Relaxed surfaces of Tc3Ru (Pm-3m)

Miller indices refer to the conventional cell with roughly a = 3.8 Å. A slab's termination, or an adsorbate's site, needn't be the most stable one. Unless it was free, the lattice is the bulk crystal's, which may come from another functional.

A (111) slab (7 Ru and 21 Tc atoms), relaxed in r2SCAN with the first 12 atoms held:
28
Lattice="5.4199 0 0 2.71 4.6938 0 0 0 27.716" pbc="T T F"
Ru 0 0 11.645
Tc 2.71 0 11.645
Tc 1.355 2.347 11.645
Tc 4.065 2.347 11.645
Tc 1.355 0.782 13.858
Tc 4.065 0.782 13.858
Tc 2.71 3.129 13.858
Ru 5.42 3.129 13.858
Ru 2.71 1.565 16.071
Tc 5.42 1.565 16.071
Tc 4.065 3.911 16.071
Tc 6.775 3.911 16.071
Tc 1.356 0.783 7.29
Tc 4.064 0.783 7.29
Tc 2.71 3.128 7.29
Ru 5.42 3.129 7.251
Ru 2.71 1.565 9.343
Tc 5.42 1.56 9.334
Tc 4.061 3.914 9.334
Tc 6.779 3.914 9.334
Ru 0 0 18.373
Tc 2.71 0.004 18.382
Tc 1.359 2.345 18.382
Tc 4.061 2.345 18.382
Tc 1.354 0.782 20.426
Tc 4.066 0.782 20.426
Tc 2.71 3.131 20.426
Ru 5.42 3.129 20.465

A (221) slab (16 Ru and 48 Tc atoms), relaxed in r2SCAN with the first 28 atoms held:
64
Lattice="5.4199 0 0 0 16.2597 0 0 0 24.6599" pbc="T T F"
Tc 0 6.323 10.414
Ru 2.71 6.323 10.414
Ru 0 14.453 10.414
Tc 2.71 14.453 10.414
Tc 1.355 4.065 11.052
Tc 4.065 4.065 11.052
Tc 1.355 12.195 11.052
Tc 4.065 12.195 11.052
Ru 0 1.807 11.691
Tc 2.71 1.807 11.691
Tc 0 9.936 11.691
Ru 2.71 9.936 11.691
Tc 1.355 7.678 12.33
Tc 4.065 7.678 12.33
Tc 1.355 15.808 12.33
Tc 4.065 15.808 12.33
Ru 0 5.42 12.969
Tc 2.71 5.42 12.969
Tc 0 13.55 12.969
Ru 2.71 13.55 12.969
Tc 1.355 3.162 13.607
Tc 4.065 3.162 13.607
Tc 1.355 11.291 13.607
Tc 4.065 11.291 13.607
Tc 0 0.903 14.246
Ru 2.71 0.903 14.246
Ru 0 9.033 14.246
Tc 2.71 9.033 14.246
Tc 1.343 1.263 7.364
Tc 4.077 1.263 7.364
Ru 2.71 15.336 7.937
Ru 0 7.172 8.011
Tc 0 15.36 7.977
Tc 2.71 7.14 8.051
Tc 1.339 4.99 8.648
Tc 4.08 4.99 8.648
Tc 1.354 13.108 8.651
Tc 4.065 13.108 8.651
Ru 2.71 2.695 9.034
Tc 0 2.681 9.062
Ru 0 10.855 9.242
Tc 2.71 10.881 9.265
Tc 1.353 0.459 9.689
Tc 4.067 0.459 9.689
Tc 1.349 8.56 9.79
Tc 4.071 8.56 9.79
Tc 1.349 14.927 14.87
Tc 4.071 14.927 14.87
Tc 1.353 6.768 14.971
Tc 4.067 6.768 14.971
Ru 0 12.631 15.418
Tc 2.71 12.605 15.395
Tc 0 4.546 15.598
Ru 2.71 4.532 15.626
Tc 1.339 2.236 16.012
Tc 4.08 2.236 16.012
Tc 1.354 10.378 16.009
Tc 4.065 10.378 16.009
Ru 0 0.055 16.648
Tc 2.71 0.086 16.609
Tc 0 8.126 16.683
Ru 2.71 8.15 16.723
Tc 1.343 5.963 17.296
Tc 4.077 5.963 17.296
